Relaxed surfaces of W2CuAl5 (P4/mmm)

Miller indices refer to the conventional cell with roughly a = 3.8 Å, c = 8.2 Å. A slab's termination, or an adsorbate's site, needn't be the most stable one. Unless it was free, the lattice is the bulk crystal's, which may come from another functional.

A (112) slab (25 Al, 5 Cu and 10 W atoms), relaxed in PBEsol:
40
Lattice="5.3066 0 0 0 9.7564 0 0 0 23.7465" pbc="T T F"
Al 2.653 6.875 7.212
Al 1.297 4.391 7.34
Al 4.009 4.391 7.34
Cu 2.653 2.142 7.381
W 0 1.975 7.547
Al 1.273 9.368 7.451
Al 4.034 9.368 7.451
W 0 6.83 7.571
Cu 0 0.514 9.637
W 2.653 0.539 9.596
Al 1.324 2.925 9.595
Al 3.982 2.925 9.595
Al 0 5.419 9.677
W 2.653 5.412 9.656
Al 1.326 7.903 9.681
Al 3.98 7.903 9.681
Al 1.329 1.468 11.813
Al 3.978 1.468 11.813
W 0 3.984 11.873
Al 2.653 3.984 11.873
Al 1.329 6.5 11.934
Al 3.978 6.5 11.934
W 0 8.862 11.873
Cu 2.653 8.862 11.873
Al 1.326 0.065 14.066
Al 3.98 0.065 14.066
Al 0 2.549 14.069
W 2.653 2.555 14.09
Cu 0 7.454 14.11
Al 1.324 5.042 14.151
Al 3.982 5.042 14.151
W 2.653 7.429 14.151
W 0 1.137 16.175
W 0 5.993 16.2
Al 1.273 8.356 16.296
Al 4.034 8.356 16.296
Al 1.297 3.577 16.406
Al 4.009 3.577 16.406
Cu 2.653 5.826 16.365
Al 2.653 1.092 16.534

A (101) slab (30 Al, 6 Cu and 12 W atoms), relaxed in PBEsol:
48
Lattice="7.5047 0 0 0 9.006 0 0 0 24.9734" pbc="T T F"
Al 1.888 8.233 7.497
Cu 7.487 3.793 7.649
Al 3.732 1.142 8.244
Al 0.024 1.182 8.23
Al 1.846 5.541 8.162
Al 5.669 5.613 8.176
W 1.911 2.928 9.088
W 5.588 2.905 9.092
W 0.034 7.412 9.159
W 3.721 7.386 9.162
Al 3.758 4.715 9.817
Al 5.626 0.302 9.861
Al 1.88 0.364 9.989
Al 7.5 4.729 9.95
Cu 7.502 2.133 10.73
Cu 3.749 2.115 10.781
Al 1.875 6.634 10.801
Al 5.63 6.666 10.776
Al 1.906 3.93 11.59
Al 5.598 3.924 11.587
Al 3.761 8.588 11.677
Al 7.498 8.601 11.652
W 1.876 1.382 12.505
W 5.628 1.371 12.469
W 3.751 5.871 12.478
W 7.504 5.887 12.495
Al 0.008 3.17 13.297
Al 3.745 3.157 13.321
Al 1.846 7.835 13.386
Al 5.658 7.828 13.383
Cu 3.75 0.62 14.243
Cu 7.501 0.637 14.192
Al 1.877 5.092 14.197
Al 5.627 5.124 14.173
Al 5.632 2.388 14.985
Al 3.748 7.03 15.023
Al 1.873 2.45 15.112
Al 0.005 7.043 15.157
W 3.786 4.347 15.815
W 7.473 4.372 15.811
W 5.663 8.83 15.885
W 1.836 8.854 15.881
Al 3.776 1.57 16.744
Al 7.484 1.61 16.73
Al 1.917 6.146 16.797
Al 5.599 6.217 16.811
Cu 3.735 7.966 17.324
Al 5.64 3.525 17.476

A (001) slab (10 Al, 2 Cu and 4 W atoms), relaxed in PBEsol with the first 8 atoms held:
16
Lattice="3.7523 0 0 0 3.7523 0 0 0 28.9749" pbc="T T F"
Al 1.876 0 11.279
Al 0 1.876 11.279
W 0 0 13.418
Al 1.876 1.876 13.418
Al 1.876 0 15.557
Al 0 1.876 15.557
Cu 0 0 17.511
W 1.876 1.876 17.511
Al 1.876 0 7.393
Al 0 1.876 7.393
W 1.876 1.876 9.286
Cu 0 0 9.408
Al 1.876 0 19.523
Al 0 1.876 19.523
W 0 0 21.51
Al 1.876 1.876 21.862

A (213) slab (40 Al, 8 Cu and 16 W atoms), relaxed in PBEsol with the first 22 atoms held:
64
Lattice="8.3905 0 0 -1.6781 9.611 0 0 0 26.1757" pbc="T T F"
Al 5.034 1.254 11.349
Al 4.195 6.217 11.253
Al 5.873 3.955 11.658
Cu 5.034 8.761 11.658
Al 6.712 6.657 11.967
Al 7.551 1.694 12.064
W 0 4.395 12.373
W -0.839 9.2 12.373
Al 0.839 7.096 12.682
Al 1.678 2.133 12.779
Cu 3.356 0.029 13.088
Al 2.517 4.834 13.088
Al 3.356 7.536 13.397
Al 4.195 2.573 13.494
W 5.873 0.468 13.803
W 5.034 5.274 13.803
Al 5.873 7.975 14.112
Al 6.712 3.012 14.208
Cu 0 0.908 14.517
Al -0.839 5.713 14.517
Al 0 8.415 14.826
Al 0.839 3.452 14.923
Cu 6.779 6.089 7.564
Al -0.131 3.904 7.745
Al -0.895 8.625 7.839
W 0.785 6.522 8.189
W 1.715 1.783 8.26
Al 2.464 4.394 8.353
Al 1.607 9.073 8.439
Al 4.279 2.17 8.574
Cu 3.387 6.879 8.702
Al 5.066 4.861 9.068
Al 4.28 9.559 9.184
W 6.676 2.668 9.59
W 5.878 7.469 9.579
Al 0.01 0.45 9.885
Al -0.83 5.321 9.887
Al 0.818 3.077 10.243
Cu 0.013 7.932 10.221
Al 1.69 5.765 10.531
Al 2.532 0.848 10.607
W 3.364 3.522 10.939
W 2.541 8.321 10.892
W 1.652 6.147 15.226
W 2.504 1.345 15.297
Al 2.493 8.808 15.553
Al 3.365 3.907 15.651
Cu 5.029 1.744 15.928
Al 4.191 6.578 15.898
Al 4.987 9.264 16.233
Al 5.903 4.327 16.345
W 7.532 2.213 16.635
W 6.734 7.013 16.623
Al 0.761 0.152 16.959
Al -0.032 4.773 17.127
Cu 1.676 2.804 17.436
Al 0.785 7.431 17.622
Al 3.464 0.55 17.735
Al 2.549 5.232 17.84
W 3.36 7.849 17.912
W 4.313 3.089 17.962
Al 5.949 0.996 18.408
Al 5.06 5.696 18.411
Al 5.798 8.347 18.679

A (213) slab (40 Al, 8 Cu and 16 W atoms), relaxed in PBEsol with the first 24 atoms held:
64
Lattice="8.3905 0 0 -1.6781 9.611 0 0 0 25.8668" pbc="T T F"
Al 0.839 7.096 10.944
Al 1.678 2.133 11.04
Cu 3.356 0.029 11.349
Al 2.517 4.834 11.349
Al 3.356 7.536 11.658
Al 4.195 2.573 11.755
W 5.873 0.468 12.064
W 5.034 5.274 12.064
Al 5.873 7.975 12.373
Al 6.712 3.012 12.47
Cu 0 0.908 12.779
Al -0.839 5.713 12.779
Al 0 8.415 13.088
Al 0.839 3.452 13.185
W 2.517 1.347 13.494
W 1.678 6.153 13.494
Al 2.517 8.854 13.803
Al 3.356 3.891 13.899
Cu 5.034 1.787 14.208
Al 4.195 6.592 14.208
Al 5.034 9.294 14.517
Al 5.873 4.331 14.614
W 7.551 2.226 14.923
W 6.712 7.032 14.923
Al 4.974 4.755 7.495
Al 4.138 9.515 7.538
W 5.787 7.42 7.887
W 6.768 2.673 7.963
Al 8.314 0.357 8.141
Al -0.869 5.287 8.063
Al 0.937 3.064 8.267
Cu 0.001 7.763 8.435
Al 1.717 5.765 8.756
Al 2.611 0.822 8.87
W 3.332 3.553 9.285
W 2.531 8.341 9.257
Al 4.177 6.217 9.522
Al 5.05 1.329 9.576
Cu 5.049 8.817 9.923
Al 5.867 3.946 9.956
Al 6.705 6.641 10.224
Al 7.572 1.731 10.307
W 0.017 4.401 10.639
W -0.816 9.202 10.584
Al 0.828 0.08 15.243
Al -0.002 4.785 15.34
Cu 1.678 2.632 15.636
Al 0.854 7.456 15.607
Al 3.323 0.539 15.927
Al 2.525 5.226 15.99
W 4.196 3.09 16.304
W 3.393 7.902 16.315
Al 5.817 1.041 16.639
Al 5.015 5.677 16.81
Cu 6.701 3.675 17.142
Al 5.842 8.333 17.309
Al 0.117 1.458 17.407
Al -0.772 6.14 17.546
W 0.027 8.754 17.611
W 0.922 4 17.664
Al 2.599 1.892 18.106
Al 1.775 6.562 18.178
Cu 3.303 4.434 18.335
Al 2.469 9.248 18.371

A (223) slab (45 Al, 9 Cu and 18 W atoms), relaxed in PBEsol with the first 28 atoms held:
72
Lattice="5.3066 0 0 2.6533 18.2063 0 0 0 25.1396" pbc="T T F"
Al 3.98 12.222 10.611
Al 6.633 12.222 10.611
Cu 2.653 9.885 10.949
W 5.307 9.885 10.949
Al 1.327 7.547 11.288
Al 3.98 7.547 11.288
Al 2.653 5.043 11.546
W 5.307 5.043 11.546
Al 1.327 2.539 11.804
Al 3.98 2.539 11.804
Cu 2.653 0.201 12.143
W 5.307 0.201 12.143
Al 3.98 16.07 12.481
Al 6.633 16.07 12.481
W 2.653 13.566 12.739
Al 5.307 13.566 12.739
Al 3.98 11.062 12.997
Al 6.633 11.062 12.997
W 2.653 8.725 13.336
Cu 5.307 8.725 13.336
Al 1.327 6.387 13.674
Al 3.98 6.387 13.674
W 2.653 3.883 13.932
Al 5.307 3.883 13.932
Al 1.327 1.379 14.19
Al 3.98 1.379 14.19
Cu 2.653 17.248 14.529
W 5.307 17.248 14.529
Cu 2.653 2.262 7.409
W 5.307 2.427 7.499
Al 1.266 0.126 7.713
Al 4.041 0.126 7.713
Al 5.307 15.842 7.76
W 2.653 15.86 8.123
Al 3.953 13.405 8.189
Al 6.66 13.405 8.189
Cu 5.307 11.171 8.498
W 2.653 11.056 8.679
Al 1.374 8.726 8.894
Al 3.933 8.726 8.894
Al 5.307 6.219 8.962
Al 1.325 3.772 9.336
Al 3.981 3.772 9.336
W 2.653 6.228 9.293
W 2.653 1.319 9.784
Cu 5.307 1.315 9.772
Al 3.981 17.182 10.095
Al 6.632 17.182 10.095
Al 2.653 14.713 10.386
W 5.307 14.7 10.354
Al 3.979 14.892 14.863
Al 6.634 14.892 14.863
Al 2.653 12.431 15.093
W 5.307 12.435 15.101
Al 3.976 9.961 15.34
Al 6.637 9.961 15.34
W 5.307 7.591 15.726
Cu 2.653 7.318 15.966
Al 1.279 5.143 16.093
Al 4.028 5.143 16.093
W 5.307 2.715 16.169
Al 2.653 2.701 16.519
Al 1.279 0.197 16.586
Al 4.027 0.197 16.586
W 2.653 16.073 16.779
Cu 5.307 15.962 16.986
W 2.653 11.239 17.337
Al 3.953 13.73 17.302
Al 6.66 13.73 17.302
Al 1.345 8.861 17.636
Al 3.962 8.861 17.636
Al 5.307 11.348 17.725

A (113) slab (60 Al, 12 Cu and 24 W atoms), relaxed in PBEsol:
96
Lattice="5.3066 0 0 0 22.8375 0 0 0 26.1542" pbc="T T F"
Al 0 21.138 7.347
W 2.653 21.156 7.595
Al 1.385 0.691 7.945
Al 3.922 0.691 7.945
Al 1.313 12.375 7.856
Al 3.994 12.375 7.856
Cu 2.653 14.622 8.169
Cu 0 3.14 8.359
W 0 14.463 8.419
W 2.653 2.953 8.52
Al 1.297 16.756 8.632
Al 4.009 16.756 8.632
Al 1.351 5.314 8.766
Al 3.956 5.314 8.766
Al 0 7.719 9.102
Al 2.653 19.095 9.071
W 0 19.159 9.265
W 2.653 7.628 9.49
Al 1.362 10.062 9.737
Al 3.945 10.062 9.737
Al 1.347 21.619 9.815
Al 3.959 21.619 9.815
Cu 0 12.44 10.107
W 2.653 12.461 10.121
W 0 1.13 10.237
Cu 2.653 1.083 10.268
Al 1.322 14.86 10.599
Al 3.985 14.86 10.599
Al 1.325 3.443 10.708
Al 3.981 3.443 10.708
Al 0 17.314 11.115
W 2.653 17.289 11.098
Al 2.653 5.841 11.274
W 0 5.864 11.274
Al 1.323 19.749 11.659
Al 3.984 19.749 11.659
Al 1.324 8.288 11.752
Al 3.982 8.288 11.752
W 0 10.648 12.035
Cu 2.653 10.564 12.038
Cu 0 22.11 12.114
W 2.653 22.065 12.175
Al 1.329 12.974 12.462
Al 3.978 12.974 12.462
Al 1.328 1.56 12.586
Al 3.978 1.56 12.586
W 0 15.446 12.987
Al 2.653 15.458 13.025
Al 0 4.002 13.13
W 2.653 4.013 13.167
Al 1.325 17.899 13.568
Al 3.981 17.899 13.568
Al 1.324 6.485 13.692
Al 3.982 6.485 13.692
W 0 20.232 13.979
Cu 2.653 20.187 14.041
W 2.653 8.811 14.119
Cu 0 8.895 14.117
Al 1.329 11.172 14.402
Al 3.977 11.172 14.402
Al 1.33 22.548 14.496
Al 3.976 22.548 14.496
Al 0 13.619 14.88
W 2.653 13.596 14.881
Al 2.653 2.146 15.039
W 0 2.17 15.057
Al 1.328 16.016 15.447
Al 3.979 16.016 15.447
Al 1.331 4.599 15.555
Al 3.975 4.599 15.555
W 2.653 18.33 15.918
Cu 0 18.377 15.887
W 0 6.999 16.033
Cu 2.653 7.02 16.047
Al 1.306 20.678 16.339
Al 4 20.678 16.339
Al 1.292 9.398 16.417
Al 4.015 9.398 16.417
W 0 11.831 16.664
W 2.653 0.301 16.889
Al 0 0.364 17.083
Al 2.653 11.74 17.052
Al 1.302 14.146 17.388
Al 4.004 14.146 17.388
Al 1.356 2.703 17.522
Al 3.951 2.703 17.522
W 0 16.506 17.634
W 2.653 4.997 17.735
Cu 2.653 16.319 17.795
Cu 0 4.838 17.985
Al 1.269 18.769 18.21
Al 4.038 18.769 18.21
Al 1.34 7.085 18.298
Al 3.966 7.085 18.298
W 0 21.141 18.559
Al 2.653 21.159 18.808

A (100) slab (15 Al, 3 Cu and 6 W atoms), relaxed in PBEsol with the first 8 atoms held:
24
Lattice="3.7523 0 0 0 8.187 0 0 0 24.1208" pbc="T T F"
W 0 0 11.122
Al 1.876 2.139 11.122
Cu 0 4.094 11.122
Al 1.876 6.048 11.122
Al 1.876 0 12.999
Al 0 2.139 12.999
W 1.876 4.094 12.999
Al 0 6.048 12.999
Al 1.876 2.018 7.335
Al 1.876 6.169 7.335
Cu 0 4.094 7.44
W 0 0 7.539
Al 0 2.123 9.223
W 1.876 4.094 9.225
Al 0 6.064 9.223
Al 1.876 0 9.272
W 0 0 14.861
Al 1.876 2.112 14.889
Cu 0 4.094 14.859
Al 1.876 6.075 14.889
W 1.876 4.094 16.647
Al 1.876 0 16.736
Al 0 2.187 16.777
Al 0 6 16.777

A (111) slab (50 Al, 10 Cu and 20 W atoms), relaxed in PBEsol:
80
Lattice="5.3066 0 0 0 17.2125 0 0 0 27.3603" pbc="T T F"
Cu 2.653 2.793 7.44
W 0 2.975 7.517
Al 1.268 0.741 8.053
Al 4.039 0.741 8.053
Al 1.342 9.321 8.169
Al 3.965 9.321 8.169
Al 0 6.845 8.413
Al 2.653 15.517 8.429
W 2.653 7.007 8.772
W 0 15.584 8.805
Al 1.333 4.559 9.132
Al 3.973 4.559 9.132
Al 1.272 13.195 9.162
Al 4.035 13.195 9.162
Cu 2.653 11.069 9.599
Cu 0 2.172 9.931
W 2.653 2.212 9.933
W 0 10.834 9.869
Al 1.328 8.526 10.6
Al 3.978 8.526 10.6
Al 1.33 17.16 10.591
Al 3.976 17.16 10.591
W 2.653 14.731 11.15
W 0 6.132 11.182
Al 2.653 6.102 11.163
Al 0 14.754 11.197
Al 1.319 3.707 11.725
Al 3.987 3.707 11.725
Al 1.332 12.321 11.712
Al 3.975 12.321 11.712
Cu 0 10.071 12.353
W 2.653 10.058 12.392
W 0 1.429 12.466
Cu 2.653 1.439 12.456
Al 1.327 7.756 13.091
Al 3.98 7.756 13.091
Al 1.325 16.372 13.113
Al 3.982 16.372 13.113
Al 0 5.334 13.68
W 2.653 5.334 13.68
W 0 13.94 13.68
Al 2.653 13.94 13.68
Al 1.325 11.509 14.247
Al 3.982 11.509 14.247
Al 1.327 2.913 14.269
Al 3.98 2.913 14.269
W 0 9.24 14.894
Cu 2.653 9.229 14.905
Cu 0 0.597 15.008
W 2.653 0.611 14.969
Al 1.319 6.961 15.636
Al 3.987 6.961 15.636
Al 1.332 15.56 15.648
Al 3.975 15.56 15.648
W 0 4.537 16.178
Al 2.653 4.566 16.197
Al 0 13.127 16.163
W 2.653 13.15 16.211
Al 1.328 2.142 16.76
Al 3.978 2.142 16.76
Al 1.33 10.721 16.77
Al 3.976 10.721 16.77
Cu 0 8.496 17.429
W 2.653 8.457 17.427
W 0 17.047 17.491
Cu 2.653 16.812 17.762
Al 1.333 6.109 18.229
Al 3.973 6.109 18.229
Al 1.272 14.686 18.198
Al 4.035 14.686 18.198
W 2.653 3.662 18.588
W 0 12.296 18.556
Al 0 3.823 18.948
Al 2.653 12.364 18.931
Al 1.342 1.348 19.191
Al 3.965 1.348 19.191
Al 1.268 9.928 19.308
Al 4.039 9.928 19.308
W 0 7.693 19.843
Cu 2.653 7.875 19.92

A (101) slab (15 Al, 3 Cu and 6 W atoms), relaxed in PBEsol with the first 8 atoms held:
24
Lattice="3.7523 0 0 0 9.006 0 0 0 24.1591" pbc="T T F"
Cu 0 2.158 10.781
Al 1.876 6.661 10.781
Al 1.876 3.934 11.595
Al 0 8.605 11.672
W 1.876 1.376 12.487
W 0 5.879 12.487
Al 0 3.153 13.301
Al 1.876 7.824 13.378
Al 1.876 8.323 7.503
Cu 0 3.791 7.565
Al 1.876 5.563 8.116
Al 0 1.21 8.255
W 1.876 2.936 9.053
W 0 7.443 9.096
Al 0 4.747 9.903
Al 1.876 0.394 9.982
Cu 0 0.608 14.207
Al 1.876 5.097 14.179
Al 1.876 2.446 15.08
Al 0 7.053 15.126
W 0 4.369 15.76
W 1.876 8.835 15.867
Al 0 1.554 16.662
Al 1.876 6.124 16.704

A (223) slab (45 Al, 9 Cu and 18 W atoms), relaxed in PBEsol with the first 28 atoms held:
72
Lattice="5.3066 0 0 2.6533 18.2063 0 0 0 25.2204" pbc="T T F"
Al 1.327 8.707 10.692
Al 3.98 8.707 10.692
W 2.653 6.203 10.949
Al 5.307 6.203 10.949
Al 1.327 3.699 11.207
Al 3.98 3.699 11.207
W 2.653 1.361 11.546
Cu 5.307 1.361 11.546
Al 3.98 17.23 11.885
Al 6.633 17.23 11.885
Al 2.653 14.726 12.143
W 5.307 14.726 12.143
Al 3.98 12.222 12.4
Al 6.633 12.222 12.4
Cu 2.653 9.885 12.739
W 5.307 9.885 12.739
Al 1.327 7.547 13.078
Al 3.98 7.547 13.078
Al 2.653 5.043 13.336
W 5.307 5.043 13.336
Al 1.327 2.539 13.594
Al 3.98 2.539 13.594
Cu 2.653 0.201 13.932
W 5.307 0.201 13.932
Al 3.98 16.07 14.271
Al 6.633 16.07 14.271
W 2.653 13.566 14.529
Al 5.307 13.566 14.529
Al 2.653 17.073 7.27
W 5.307 16.919 7.558
Al 4.009 14.568 7.651
Al 6.604 14.568 7.651
Cu 2.653 12.328 7.91
W 5.307 12.206 8.097
Al 4.033 9.862 8.282
Al 6.58 9.862 8.282
Al 2.653 7.374 8.368
W 5.307 7.364 8.712
Al 1.297 4.921 8.793
Al 4.01 4.921 8.793
Cu 2.653 2.738 9.149
W 5.307 2.528 9.227
Al 1.34 0.188 9.39
Al 3.967 0.188 9.39
W 2.653 15.834 9.813
Al 5.307 15.909 9.834
Al 3.983 13.397 10.032
Al 6.63 13.397 10.032
W 2.653 11.039 10.305
Cu 5.307 11.026 10.354
Al 3.98 11.103 14.8
Al 6.633 11.103 14.8
W 2.653 8.757 15.139
Cu 5.307 8.788 15.137
Al 1.316 6.397 15.406
Al 3.991 6.397 15.406
W 2.653 3.933 15.719
Al 5.307 3.778 15.859
Al 1.385 1.327 16.001
Al 3.922 1.327 16.001
W 5.307 17.221 16.201
Cu 2.653 17.107 16.394
Al 4.005 14.868 16.695
Al 6.608 14.868 16.695
W 5.307 12.411 16.778
Al 2.653 12.419 17.128
Al 4.031 9.923 17.193
Al 6.582 9.923 17.193
W 5.307 7.57 17.368
Cu 2.653 7.583 17.593
Al 1.365 5.356 17.765
Al 3.942 5.356 17.765
